Relaxed structures: F-43m BP(100) on Fm-3m BaO(100)

8 cells of BP(100) on 5 of BaO(100), with [001] along [01-3]; the film is strained by −3.7% and −3.7% in the plane and +2.0% along its normal. The learned potential PET-MAD placed the film on the substrate, for up to three pairs of terminations. DFT then relaxed up to 6 Å on each side of the interface, with the rest of the substrate held and the rest of the film rigid, and the same atoms of each slab alone.

The interface (80 B, 35 Ba, 35 O and 80 P atoms), relaxed in r2SCAN+rVV10:
230
Lattice="3.9007 7.8013 0 -7.8013 3.9007 0 0 0 56" pbc="T T F"
Ba -3.901 3.9 7.576
Ba 0 3.9 7.576
Ba -3.901 7.8 7.576
Ba -0.001 7.8 7.576
Ba 3.9 7.8 7.576
O -1.955 1.942 7.714
O -5.856 5.843 7.714
O -1.955 5.843 7.714
O 1.946 5.843 7.714
O -1.955 9.743 7.714
O -0.007 0.004 10.248
O -3.908 3.905 10.248
O -0.007 3.905 10.248
O -3.908 7.806 10.248
O -0.007 7.806 10.248
Ba -1.947 1.954 10.306
Ba -5.848 5.855 10.306
Ba -1.947 5.855 10.306
Ba 1.953 5.855 10.306
Ba -1.947 9.755 10.306
Ba 0 0 13.086
O -1.95 1.95 13.086
Ba -3.901 3.901 13.086
Ba 0 3.901 13.086
O -5.851 5.851 13.086
O -1.95 5.851 13.086
O 1.95 5.851 13.086
Ba -3.901 7.801 13.086
Ba 0 7.801 13.086
O -1.95 9.752 13.086
O 0 0 15.844
Ba -1.95 1.95 15.844
O -3.901 3.901 15.844
O 0 3.901 15.844
Ba -5.851 5.851 15.844
Ba -1.95 5.851 15.844
Ba 1.95 5.851 15.844
O -3.901 7.801 15.844
O 0 7.801 15.844
Ba -1.95 9.752 15.844
Ba 0 0 18.602
O -1.95 1.95 18.602
Ba -3.901 3.901 18.602
Ba 0 3.901 18.602
O -5.851 5.851 18.602
O -1.95 5.851 18.602
O 1.95 5.851 18.602
Ba -3.901 7.801 18.602
Ba 0 7.801 18.602
O -1.95 9.752 18.602
O 0.049 3.803 21.248
O -0.126 7.814 21.23
Ba -2.013 1.963 21.315
Ba -5.872 5.827 21.33
Ba 1.774 5.794 21.342
Ba -1.954 9.706 21.304
O -7.729 3.895 21.396
Ba -1.939 5.807 21.43
O -4.036 3.858 21.455
O -3.946 7.819 21.543
O -1.796 2.113 23.789
O 1.686 5.692 23.883
O -2.148 5.89 23.935
Ba 3.337 7.68 23.965
Ba -3.922 7.892 24.227
Ba -3.623 3.744 24.361
Ba 0.054 3.756 24.552
Ba -0.312 7.209 24.911
O -5.296 5.79 25.047
O -2.331 10.095 25.029
B -4.983 5.874 26.328
B -2.602 10.016 26.336
P -0.38 1.434 26.526
B 1.799 8.447 26.98
P -1.083 4.937 27.405
P 1.701 6.604 27.435
P -5.28 7.458 27.433
P -2.274 8.378 27.36
P -7.16 3.655 27.526
P -4.179 4.477 27.526
P -3.324 1.93 27.557
B -0.469 2.93 27.837
B 0.187 5.984 28.536
B 1.042 3.096 28.626
B -2.674 5.001 28.582
B -3.757 7.94 28.559
B -0.855 8.973 28.592
B -1.752 2.219 28.727
B -5.677 4.102 28.658
B 3.127 6.992 28.685
P -3.213 6.494 29.722
P -0.329 7.467 29.701
P -1.287 0.689 29.818
P 0.692 4.581 29.785
P -6.189 5.577 29.792
P -4.223 9.394 29.777
P -1.335 10.404 29.803
P -2.316 3.607 29.878
B -0.799 4.101 30.943
B -4.69 6.023 30.904
B -1.777 7.004 30.901
B 1.125 7.964 30.906
B -2.783 9.914 30.942
B 0.172 1.16 30.963
B -3.779 3.105 30.972
B 2.123 5.049 30.951
P -0.323 2.628 32.093
P -7.156 3.586 32.092
P -4.24 4.575 32.097
P -1.299 5.554 32.084
P 1.624 6.516 32.083
P -5.191 7.482 32.081
P -2.272 8.455 32.079
P 0.641 9.427 32.083
B -1.79 2.127 33.237
B 1.136 3.102 33.237
B -5.69 4.078 33.237
B -2.765 5.053 33.237
B 0.161 6.028 33.237
B 3.086 7.003 33.237
B -3.74 7.978 33.237
B -0.814 8.953 33.237
P -1.302 0.664 34.391
P -5.203 2.615 34.391
P -2.277 3.59 34.391
P 0.648 4.565 34.391
P -6.178 5.54 34.391
P -3.252 6.516 34.391
P -0.327 7.491 34.391
P -4.228 9.441 34.391
B 0.161 1.152 35.545
B -3.74 3.102 35.545
B -0.814 4.078 35.545
B 2.111 5.053 35.545
B -4.715 6.028 35.545
B -1.79 7.003 35.545
B 1.136 7.978 35.545
B -2.765 9.929 35.545
P -3.252 1.64 36.699
P -0.327 2.615 36.699
P -7.153 3.59 36.699
P -4.228 4.565 36.699
P -1.302 5.54 36.699
P 1.624 6.516 36.699
P -5.203 7.491 36.699
P -2.277 8.466 36.699
B -1.79 2.127 37.853
B 1.136 3.102 37.853
B -5.69 4.078 37.853
B -2.765 5.053 37.853
B 0.161 6.028 37.853
B 3.086 7.003 37.853
B -3.74 7.978 37.853
B -0.814 8.953 37.853
P -1.302 0.664 39.008
P -5.203 2.615 39.008
P -2.277 3.59 39.008
P 0.648 4.565 39.008
P -6.178 5.54 39.008
P -3.252 6.516 39.008
P -0.327 7.491 39.008
P -4.228 9.441 39.008
B 0.161 1.152 40.162
B -3.74 3.102 40.162
B -0.814 4.078 40.162
B 2.111 5.053 40.162
B -4.715 6.028 40.162
B -1.79 7.003 40.162
B 1.136 7.978 40.162
B -2.765 9.929 40.162
P -3.252 1.64 41.316
P -0.327 2.615 41.316
P -7.153 3.59 41.316
P -4.228 4.565 41.316
P -1.302 5.54 41.316
P 1.624 6.516 41.316
P -5.203 7.491 41.316
P -2.277 8.466 41.316
B -1.79 2.127 42.47
B 1.136 3.102 42.47
B -5.69 4.078 42.47
B -2.765 5.053 42.47
B 0.161 6.028 42.47
B 3.086 7.003 42.47
B -3.74 7.978 42.47
B -0.814 8.953 42.47
P -1.302 0.664 43.624
P -5.203 2.615 43.624
P -2.277 3.59 43.624
P 0.648 4.565 43.624
P -6.178 5.54 43.624
P -3.252 6.516 43.624
P -0.327 7.491 43.624
P -4.228 9.441 43.624
B 0.161 1.152 44.77
B -3.74 3.102 44.77
B -0.814 4.077 44.78
B 2.111 5.053 44.77
B -4.715 6.028 44.78
B -1.79 7.003 44.77
B 1.137 7.978 44.78
B -2.764 9.928 44.78
P -3.253 1.644 45.923
P -0.324 2.611 45.923
P -7.154 3.594 45.923
P -4.225 4.561 45.923
P -1.303 5.545 45.923
P 1.626 6.512 45.923
P -5.204 7.495 45.923
P -2.274 8.462 45.923
B -1.79 2.13 47.088
B 1.137 3.1 47.088
B -5.691 4.08 47.088
B -2.763 5.05 47.088
B 0.16 6.031 47.088
B 3.088 7.001 47.088
B -3.74 7.981 47.088
B -0.813 8.951 47.088
P -2.099 3.65 48.296
P 0.474 4.507 48.286
P -6 5.6 48.296
P -3.427 6.457 48.286
P -0.149 7.55 48.296
P 2.424 8.407 48.286
P -4.05 9.501 48.296
P -1.477 10.358 48.286
B 0.16 1.155 48.615
B -3.74 3.106 48.615
B 2.111 5.056 48.615
B -1.79 7.006 48.615

The strained slab of F-43m BP(100) alone (80 B and 80 P atoms), relaxed in r2SCAN+rVV10:
160
Lattice="3.9007 7.8013 0 -7.8013 3.9007 0 0 0 34.56" pbc="T T F"
B -0.934 3.876 6.564
B -4.835 5.827 6.563
B 1.016 7.777 6.563
B -2.885 9.726 6.563
P -0.384 2.229 6.816
P -4.284 4.18 6.817
P -1.482 5.524 6.817
P 1.567 6.13 6.816
P -5.383 7.475 6.817
P -2.334 8.08 6.816
P 0.468 9.425 6.817
P -3.432 11.375 6.817
B -1.908 1.927 8.038
B 1.017 2.902 8.038
B -5.809 3.878 8.038
B -2.883 4.853 8.038
B 0.042 5.828 8.038
B 2.967 6.803 8.038
B -3.859 7.778 8.038
B -0.933 8.754 8.038
P -2.387 3.393 9.209
P 0.52 4.362 9.209
P -6.287 5.344 9.209
P -3.381 6.312 9.209
P -0.436 7.294 9.209
P 2.47 8.263 9.209
P -4.336 9.245 9.21
P -1.43 10.213 9.209
B 0.042 0.953 10.351
B -3.859 2.903 10.351
B -0.934 3.878 10.365
B 1.992 4.853 10.35
B -4.834 5.829 10.365
B -1.909 6.803 10.351
B 1.017 7.779 10.365
B -2.883 9.729 10.366
P -0.445 2.413 11.512
P -4.346 4.363 11.512
P -1.422 5.343 11.512
P 1.505 6.314 11.512
P -5.322 7.294 11.512
P -2.395 8.264 11.512
P 0.529 9.244 11.512
P -3.372 11.194 11.512
B -1.909 1.928 12.661
B 1.017 2.903 12.661
B -5.809 3.878 12.661
B -2.884 4.854 12.661
B 0.042 5.829 12.661
B 2.967 6.804 12.661
B -3.859 7.779 12.661
B -0.934 8.754 12.661
P -2.396 3.391 13.815
P 0.529 4.366 13.815
P -6.297 5.341 13.815
P -3.371 6.316 13.815
P -0.446 7.291 13.815
P 2.48 8.267 13.815
P -4.347 9.242 13.815
P -1.421 10.217 13.815
B 0.042 0.953 14.97
B -3.859 2.903 14.97
B -0.934 3.878 14.97
B 1.992 4.854 14.97
B -4.834 5.829 14.97
B -1.909 6.804 14.97
B 1.017 7.779 14.97
B -2.884 9.729 14.97
P -0.446 2.416 16.124
P -4.347 4.366 16.124
P -1.421 5.341 16.124
P 1.504 6.316 16.124
P -5.322 7.291 16.124
P -2.396 8.267 16.124
P 0.529 9.242 16.124
P -3.371 11.192 16.124
B -1.909 1.928 17.278
B 1.017 2.903 17.278
B -5.809 3.878 17.278
B -2.884 4.854 17.278
B 0.042 5.829 17.278
B 2.967 6.804 17.278
B -3.859 7.779 17.278
B -0.934 8.754 17.278
P -2.396 3.391 18.432
P 0.529 4.366 18.432
P -6.297 5.341 18.432
P -3.371 6.316 18.432
P -0.446 7.291 18.432
P 2.48 8.267 18.432
P -4.347 9.242 18.432
P -1.421 10.217 18.432
B 0.042 0.953 19.586
B -3.859 2.903 19.586
B -0.934 3.878 19.586
B 1.992 4.854 19.586
B -4.834 5.829 19.586
B -1.909 6.804 19.586
B 1.017 7.779 19.586
B -2.884 9.729 19.586
P -0.446 2.416 20.74
P -4.347 4.366 20.74
P -1.421 5.341 20.74
P 1.504 6.316 20.74
P -5.322 7.291 20.74
P -2.396 8.267 20.74
P 0.529 9.242 20.74
P -3.371 11.192 20.74
B -1.909 1.928 21.895
B 1.017 2.903 21.895
B -5.809 3.878 21.895
B -2.884 4.854 21.895
B 0.042 5.829 21.895
B 2.967 6.804 21.895
B -3.859 7.779 21.895
B -0.934 8.754 21.895
P -2.396 3.391 23.049
P 0.529 4.366 23.049
P -6.297 5.341 23.049
P -3.371 6.316 23.049
P -0.446 7.291 23.049
P 2.48 8.267 23.049
P -4.347 9.242 23.049
P -1.421 10.217 23.049
B 0.041 0.953 24.195
B -3.859 2.903 24.195
B -0.933 3.878 24.204
B 1.992 4.853 24.195
B -4.834 5.828 24.204
B -1.909 6.804 24.195
B 1.017 7.779 24.204
B -2.883 9.729 24.204
P -0.443 2.412 25.348
P -4.344 4.362 25.348
P -1.422 5.346 25.348
P 1.507 6.312 25.348
P -5.323 7.296 25.348
P -2.393 8.263 25.348
P 0.528 9.246 25.348
P -3.372 11.197 25.348
B -1.909 1.931 26.512
B 1.018 2.901 26.513
B -5.81 3.881 26.512
B -2.883 4.851 26.513
B 0.041 5.831 26.512
B 2.969 6.802 26.513
B -3.859 7.782 26.512
B -0.932 8.752 26.513
P -2.219 3.45 27.721
P 0.355 4.307 27.71
P -6.119 5.401 27.721
P -3.546 6.258 27.71
P -0.268 7.351 27.721
P 2.305 8.208 27.71
P -4.169 9.301 27.721
P -1.596 10.158 27.71
B 0.041 0.956 28.039
B -3.859 2.907 28.039
B 1.992 4.857 28.039
B -1.909 6.807 28.039

The interface (80 B, 35 Ba, 35 O and 80 P atoms), relaxed in r2SCAN+rVV10:
230
Lattice="3.9007 7.8013 0 -7.8013 3.9007 0 0 0 57.6" pbc="T T F"
Ba -3.901 3.9 7.223
Ba 0 3.9 7.223
Ba -3.901 7.8 7.223
Ba -0.001 7.8 7.223
Ba 3.9 7.8 7.223
O -1.955 1.942 7.361
O -5.856 5.843 7.361
O -1.955 5.843 7.361
O 1.946 5.843 7.361
O -1.955 9.743 7.361
O -0.007 0.004 9.895
O -3.908 3.905 9.895
O -0.007 3.905 9.895
O -3.908 7.806 9.895
O -0.007 7.806 9.895
Ba -1.947 1.954 9.953
Ba -5.848 5.855 9.953
Ba -1.947 5.855 9.953
Ba 1.953 5.855 9.953
Ba -1.947 9.755 9.953
Ba 0 0 12.733
O -1.95 1.95 12.733
Ba -3.901 3.901 12.733
Ba 0 3.901 12.733
O -5.851 5.851 12.733
O -1.95 5.851 12.733
O 1.95 5.851 12.733
Ba -3.901 7.801 12.733
Ba 0 7.801 12.733
O -1.95 9.752 12.733
O 0 0 15.491
Ba -1.95 1.95 15.491
O -3.901 3.901 15.491
O 0 3.901 15.491
Ba -5.851 5.851 15.491
Ba -1.95 5.851 15.491
Ba 1.95 5.851 15.491
O -3.901 7.801 15.491
O 0 7.801 15.491
Ba -1.95 9.752 15.491
Ba 0 0 18.249
O -1.95 1.95 18.249
Ba -3.901 3.901 18.249
Ba 0 3.901 18.249
O -5.851 5.851 18.249
O -1.95 5.851 18.249
O 1.95 5.851 18.249
Ba -3.901 7.801 18.249
Ba 0 7.801 18.249
O -1.95 9.752 18.249
Ba -1.957 1.944 20.934
Ba -5.928 5.846 21.048
Ba -1.931 5.811 21.022
Ba 1.934 5.857 21.037
Ba -1.988 9.768 21.016
O -0.056 3.828 21.095
O -3.865 3.858 21.136
O -3.92 7.777 21.07
O 3.799 7.84 21.077
O 0.023 7.882 21.125
O -1.993 9.773 23.548
O -5.878 5.813 23.614
O -1.899 5.905 23.555
O 1.867 5.876 23.561
Ba -3.852 7.705 23.742
Ba -4.071 4.019 23.829
Ba -0.154 7.793 23.86
Ba 0.177 4.032 24.041
Ba -3.934 11.476 24.062
O -1.889 1.844 25.182
P -2.213 2.904 26.327
P -5.832 4.306 26.603
P -4.252 9.141 26.579
P -0.077 6.114 26.655
B -3.102 2.438 27.964
B -1.203 3.061 27.96
B -7.053 4.383 28.001
B -4.964 5.083 28.039
B -1.306 6.281 28.037
B 0.845 7.001 28.005
B -5.111 8.304 28.005
B -3.085 8.962 28.014
P -0.187 1.813 28.995
P -4.029 3.755 29.023
P -1.247 4.67 29.029
P 1.751 5.691 29.042
P -5.067 6.694 29.039
P -2.174 7.642 29.039
P 0.759 8.629 28.99
P -3.112 10.572 29.026
B -1.639 1.236 30.165
B -5.54 3.26 30.171
B 0.265 5.194 30.172
B -6.569 6.282 30.192
B -3.592 7.081 30.226
B -0.721 8.217 30.186
B -4.588 10.102 30.199
B -2.654 4.259 30.252
P -2.146 2.745 31.321
P -6.056 4.753 31.306
P -0.219 6.696 31.307
P -4.096 8.609 31.327
P 0.755 3.78 31.38
P -3.125 5.681 31.412
P 2.729 7.635 31.37
P -1.182 9.63 31.373
B -3.605 2.292 32.501
B -0.706 3.26 32.502
B -7.505 4.246 32.493
B -4.612 5.213 32.51
B -1.653 6.2 32.509
B 1.246 7.161 32.492
B -5.56 8.149 32.5
B -2.651 9.117 32.5
P -0.205 1.804 33.65
P -4.106 3.754 33.65
P -1.18 4.73 33.65
P 1.745 5.705 33.65
P -5.081 6.68 33.65
P -2.155 7.655 33.65
P 0.77 8.63 33.65
P -3.131 10.581 33.65
B -1.668 1.317 34.804
B -5.569 3.267 34.804
B -2.643 4.242 34.804
B 0.282 5.217 34.804
B -6.544 6.192 34.804
B -3.618 7.168 34.804
B -0.693 8.143 34.804
B -4.593 10.093 34.804
P -2.155 2.779 35.958
P 0.77 3.754 35.958
P -6.056 4.73 35.958
P -3.131 5.705 35.958
P -0.205 6.68 35.958
P 2.72 7.655 35.958
P -4.106 8.63 35.958
P -1.18 9.605 35.958
B -3.618 2.292 37.112
B -0.693 3.267 37.112
B -7.519 4.242 37.112
B -4.593 5.217 37.112
B -1.668 6.192 37.112
B 1.258 7.168 37.112
B -5.569 8.143 37.112
B -2.643 9.118 37.112
P -0.205 1.804 38.267
P -4.106 3.754 38.267
P -1.18 4.73 38.267
P 1.745 5.705 38.267
P -5.081 6.68 38.267
P -2.155 7.655 38.267
P 0.77 8.63 38.267
P -3.131 10.581 38.267
B -1.668 1.317 39.421
B -5.569 3.267 39.421
B -2.643 4.242 39.421
B 0.282 5.217 39.421
B -6.544 6.192 39.421
B -3.618 7.168 39.421
B -0.693 8.143 39.421
B -4.593 10.093 39.421
P -2.155 2.779 40.575
P 0.77 3.754 40.575
P -6.056 4.73 40.575
P -3.131 5.705 40.575
P -0.205 6.68 40.575
P 2.72 7.655 40.575
P -4.106 8.63 40.575
P -1.18 9.605 40.575
B -3.618 2.292 41.729
B -0.693 3.267 41.729
B -7.519 4.242 41.729
B -4.593 5.217 41.729
B -1.668 6.192 41.729
B 1.258 7.168 41.729
B -5.569 8.143 41.729
B -2.643 9.118 41.729
P -0.205 1.804 42.883
P -4.106 3.754 42.883
P -1.18 4.73 42.883
P 1.745 5.705 42.883
P -5.081 6.68 42.883
P -2.155 7.655 42.883
P 0.77 8.63 42.883
P -3.131 10.581 42.883
B -1.668 1.317 44.037
B -5.569 3.267 44.037
B -2.643 4.242 44.037
B 0.282 5.217 44.037
B -6.544 6.192 44.037
B -3.618 7.168 44.037
B -0.693 8.143 44.037
B -4.593 10.093 44.037
P -2.155 2.78 45.166
P 0.772 3.755 45.217
P -6.055 4.73 45.166
P -3.129 5.706 45.217
P -0.204 6.68 45.166
P 2.722 7.656 45.217
P -4.105 8.631 45.166
P -1.179 9.607 45.217
B -3.571 2.308 46.341
B -0.737 3.253 46.341
B -7.472 4.258 46.341
B -4.638 5.203 46.341
B -1.621 6.209 46.341
B 1.213 7.154 46.341
B -5.521 8.159 46.341
B -2.687 9.104 46.341
P -0.203 1.806 47.517
P -4.104 3.756 47.517
P -1.18 4.732 47.518
P 1.747 5.707 47.517
P -5.08 6.682 47.518
P -2.154 7.657 47.517
P 0.771 8.633 47.518
P -3.13 10.583 47.518
B -1.514 0.863 48.525
B 1.106 2.75 48.526
B -5.414 2.813 48.525
B -2.794 4.7 48.526
B 0.437 4.763 48.525
B -3.464 6.714 48.525
B 3.057 6.65 48.526
B -0.844 8.601 48.526
P 0.757 3.754 50.039
P -3.144 5.704 50.039
P 2.707 7.655 50.039
P -1.194 9.605 50.039

The strained slab of F-43m BP(100) alone (80 B and 80 P atoms), relaxed in r2SCAN+rVV10:
160
Lattice="3.9007 7.8013 0 -7.8013 3.9007 0 0 0 38.4" pbc="T T F"
P -2.209 2.769 7.387
P -6.11 4.72 7.388
P -0.26 6.672 7.387
P -4.162 8.626 7.387
B -3.214 2.445 8.931
B -1.21 3.113 8.931
B -7.115 4.395 8.93
B -5.111 5.063 8.931
B -1.264 6.346 8.931
B 0.74 7.013 8.93
B -5.165 8.296 8.931
B -3.161 8.963 8.93
P -0.261 1.805 9.961
P -4.161 3.755 9.961
P -1.239 4.73 9.961
P 1.689 5.706 9.961
P -5.139 6.68 9.961
P -2.211 7.656 9.962
P 0.712 8.63 9.96
P -3.189 10.58 9.96
B -1.711 1.275 11.127
B -5.612 3.224 11.128
B -2.715 4.287 11.13
B 0.239 5.175 11.128
B -6.616 6.238 11.13
B -3.661 7.124 11.128
B -0.764 8.188 11.13
B -4.665 10.138 11.13
P -2.212 2.78 12.255
P 0.714 3.757 12.317
P -6.113 4.731 12.253
P -3.188 5.706 12.317
P -0.262 6.681 12.254
P 2.663 7.657 12.316
P -4.162 8.631 12.253
P -1.238 9.607 12.316
B -3.664 2.297 13.433
B -0.761 3.265 13.433
B -7.564 4.248 13.433
B -4.663 5.215 13.433
B -1.713 6.198 13.434
B 1.189 7.166 13.433
B -5.613 8.149 13.434
B -2.713 9.116 13.433
P -0.262 1.806 14.584
P -4.163 3.756 14.584
P -1.237 4.731 14.584
P 1.688 5.707 14.584
P -5.138 6.682 14.584
P -2.212 7.657 14.584
P 0.713 8.632 14.584
P -3.188 10.582 14.584
B -1.725 1.318 15.738
B -5.626 3.269 15.738
B -2.7 4.244 15.738
B 0.225 5.219 15.738
B -6.601 6.194 15.738
B -3.675 7.169 15.738
B -0.75 8.145 15.738
B -4.65 10.095 15.738
P -2.212 2.781 16.892
P 0.713 3.756 16.892
P -6.113 4.731 16.892
P -3.188 5.707 16.892
P -0.262 6.682 16.892
P 2.663 7.657 16.892
P -4.163 8.632 16.892
P -1.237 9.607 16.892
B -3.675 2.293 18.046
B -0.75 3.269 18.046
B -7.576 4.244 18.046
B -4.65 5.219 18.046
B -1.725 6.194 18.046
B 1.201 7.169 18.046
B -5.626 8.145 18.046
B -2.7 9.12 18.046
P -0.262 1.806 19.2
P -4.163 3.756 19.2
P -1.237 4.731 19.2
P 1.688 5.707 19.2
P -5.138 6.682 19.2
P -2.212 7.657 19.2
P 0.713 8.632 19.2
P -3.188 10.582 19.2
B -1.725 1.318 20.354
B -5.626 3.269 20.354
B -2.7 4.244 20.354
B 0.225 5.219 20.354
B -6.601 6.194 20.354
B -3.675 7.169 20.354
B -0.75 8.145 20.354
B -4.65 10.095 20.354
P -2.212 2.781 21.509
P 0.713 3.756 21.509
P -6.113 4.731 21.509
P -3.188 5.707 21.509
P -0.262 6.682 21.509
P 2.663 7.657 21.509
P -4.163 8.632 21.509
P -1.237 9.607 21.509
B -3.675 2.293 22.663
B -0.75 3.269 22.663
B -7.576 4.244 22.663
B -4.65 5.219 22.663
B -1.725 6.194 22.663
B 1.201 7.169 22.663
B -5.626 8.145 22.663
B -2.7 9.12 22.663
P -0.262 1.806 23.817
P -4.163 3.756 23.817
P -1.237 4.731 23.817
P 1.688 5.707 23.817
P -5.138 6.682 23.817
P -2.212 7.657 23.817
P 0.713 8.632 23.817
P -3.188 10.582 23.817
B -1.725 1.318 24.971
B -5.626 3.269 24.971
B -2.7 4.244 24.971
B 0.225 5.219 24.971
B -6.601 6.194 24.971
B -3.675 7.169 24.971
B -0.75 8.145 24.971
B -4.65 10.095 24.971
P -2.212 2.781 26.099
P -6.112 4.732 26.099
P -0.261 6.682 26.099
P -4.162 8.632 26.099
P 0.715 3.757 26.15
P -3.186 5.708 26.15
P 2.665 7.658 26.15
P -1.236 9.608 26.15
B -3.628 2.31 27.275
B -0.794 3.255 27.275
B -7.529 4.26 27.275
B -4.695 5.205 27.275
B -1.677 6.211 27.275
B 1.156 7.155 27.275
B -5.578 8.161 27.275
B -2.744 9.106 27.275
P -0.26 1.808 28.451
P -4.161 3.758 28.451
P -1.236 4.734 28.452
P 1.69 5.708 28.451
P -5.137 6.684 28.452
P -2.211 7.659 28.451
P 0.714 8.634 28.452
P -3.187 10.585 28.452
B -1.571 0.865 29.459
B -5.471 2.815 29.459
B 1.049 2.751 29.46
B -2.851 4.702 29.46
B 0.38 4.765 29.459
B -3.521 6.716 29.459
B 3 6.652 29.46
B -0.901 8.602 29.46
P 0.7 3.756 30.973
P -3.201 5.706 30.973
P 2.65 7.656 30.973
P -1.251 9.607 30.973
